Relaxed structures: Im-3m Na(111) on Fm-3m Rh2P(111)

3 cells of Na(111) on 7 of Rh2P(111), with [11-2] along [2-31]; the film is strained by +0.4% and +0.4% in the plane and +0.1% along its normal. The learned potential PET-MAD placed the film on the substrate, for up to three pairs of terminations. DFT then relaxed up to 6 Å on each side of the interface, with the rest of the substrate held and the rest of the film rigid, and the same atoms of each slab alone.

The interface (Na30P28Rh56), relaxed in r2SCAN+rVV10:
114
Lattice="-1.9438 10.1005 0 -7.7754 -6.7336 0 0 0 36" pbc="T T F"
Rh -7.772 -4.493 6.579
Rh -5.828 -1.126 6.579
Rh -1.941 -1.126 6.579
Rh -7.772 2.241 6.579
Rh -3.885 2.241 6.579
Rh -5.828 5.608 6.579
Rh -1.941 5.608 6.579
P -5.83 -3.369 7.302
P -7.773 -0.003 7.302
P -3.886 -0.003 7.302
P -9.717 3.364 7.302
P -5.83 3.364 7.302
P -1.942 3.364 7.302
P -3.886 6.731 7.302
Rh -7.773 -2.246 8.115
Rh -3.886 -2.246 8.115
Rh -5.829 1.121 8.115
Rh -1.942 1.121 8.115
Rh -7.773 4.487 8.115
Rh -3.886 4.487 8.115
Rh -1.942 7.854 8.115
Rh -5.831 -3.367 9.68
Rh -7.775 0 9.68
Rh -3.887 0 9.68
Rh 0.001 0 9.68
Rh -5.831 3.366 9.68
Rh -1.943 3.366 9.68
Rh -3.887 6.733 9.68
P -7.776 -2.243 10.471
P -3.888 -2.243 10.471
P -5.832 1.124 10.471
P -1.944 1.124 10.471
P -7.776 4.491 10.471
P -3.888 4.491 10.471
P -1.944 7.857 10.471
Rh -7.775 -4.489 11.255
Rh -5.832 -1.122 11.255
Rh -1.944 -1.122 11.255
Rh -7.775 2.244 11.255
Rh -3.888 2.244 11.255
Rh -5.832 5.611 11.255
Rh -1.944 5.611 11.255
Rh -7.774 -2.25 12.839
Rh -3.887 -2.247 12.834
Rh -5.83 1.123 12.839
Rh -1.946 1.122 12.838
Rh -7.777 4.485 12.84
Rh -3.883 4.487 12.838
Rh -1.94 7.851 12.84
P -7.772 -4.496 13.631
P -5.826 -1.131 13.634
P -1.948 -1.131 13.634
P -7.774 2.238 13.628
P -3.886 2.238 13.632
P -5.829 5.609 13.633
P -1.942 5.606 13.631
Rh -5.822 -3.372 14.43
Rh -7.763 -0.015 14.433
Rh -3.887 -0.01 14.431
Rh -0.012 -0.011 14.429
Rh -5.824 3.373 14.431
Rh -1.941 3.36 14.439
Rh -3.889 6.731 14.429
Rh -7.757 -4.498 16.008
Rh -5.812 -1.142 16.028
Rh -1.967 -1.138 16.026
Rh -7.778 2.243 15.987
Rh -3.897 2.224 16.012
Rh -5.827 5.626 16.029
Rh -1.954 5.623 16.009
P -5.817 -3.377 16.815
P -7.784 -0.007 16.79
P -3.899 -0.018 16.819
P -5.828 3.359 16.793
P -1.945 3.359 16.789
P -3.894 6.739 16.816
P -1.943 10.1 16.791
Rh -7.784 -2.251 17.48
Rh -5.866 1.117 17.504
Rh -1.934 1.121 17.487
Rh -7.757 4.46 17.509
Rh -3.88 4.472 17.495
Rh -1.931 7.879 17.506
Rh -3.886 -2.255 17.612
Na -7.687 -4.464 19.36
Na -3.945 2.115 19.352
Na -1.983 5.704 19.356
Na -6.108 -1.039 19.478
Na -1.78 -0.934 19.51
Na -5.753 5.346 19.511
Na -7.796 2.255 19.609
Na -4 -2.234 21.599
Na -2.079 3.361 21.7
Na -6.469 -5.012 22.54
Na -5.183 1.246 22.508
Na -2.396 7.123 22.533
Na -7.242 -1.423 23.492
Na -1.75 0.143 23.509
Na -5.083 4.649 23.546
Na -4.041 -2.247 24.91
Na -7.928 2.242 24.91
Na -2.097 3.364 24.91
Na -6.632 -4.492 26.155
Na -4.688 1.12 26.155
Na -2.744 6.731 26.155
Na -7.278 -1.123 27.46
Na -1.446 -0.001 27.46
Na -5.334 4.488 27.46
Na -4.035 -2.243 28.439
Na -7.922 2.246 28.439
Na -2.091 3.368 28.439
Na -6.618 -4.488 29.617
Na -4.674 1.124 29.617
Na -2.731 6.735 29.617

The strained slab of Im-3m Na(111) alone (Na30), relaxed in r2SCAN+rVV10:
30
Lattice="-1.9438 10.1005 0 -7.7754 -6.7336 0 0 0 24" pbc="T T F"
Na -6.653 -4.508 6.737
Na -4.73 1.133 6.738
Na -2.78 6.743 6.741
Na -7.317 -1.124 8.012
Na -1.488 0.01 8.026
Na -5.362 4.5 8.034
Na -4.08 -2.241 8.896
Na -7.965 2.24 8.892
Na -2.128 3.367 8.893
Na -6.667 -4.491 10.239
Na -4.726 1.122 10.237
Na -2.786 6.735 10.239
Na -7.322 -1.126 11.533
Na -1.492 -0.004 11.539
Na -5.379 4.486 11.544
Na -4.081 -2.248 12.556
Na -7.968 2.241 12.556
Na -2.137 3.363 12.556
Na -6.672 -4.493 13.801
Na -4.728 1.119 13.801
Na -2.784 6.73 13.801
Na -7.318 -1.124 15.106
Na -1.486 -0.002 15.106
Na -5.374 4.487 15.106
Na -4.075 -2.244 16.086
Na -7.962 2.245 16.086
Na -2.131 3.367 16.086
Na -6.658 -4.489 17.263
Na -4.714 1.122 17.263
Na -2.771 6.734 17.263
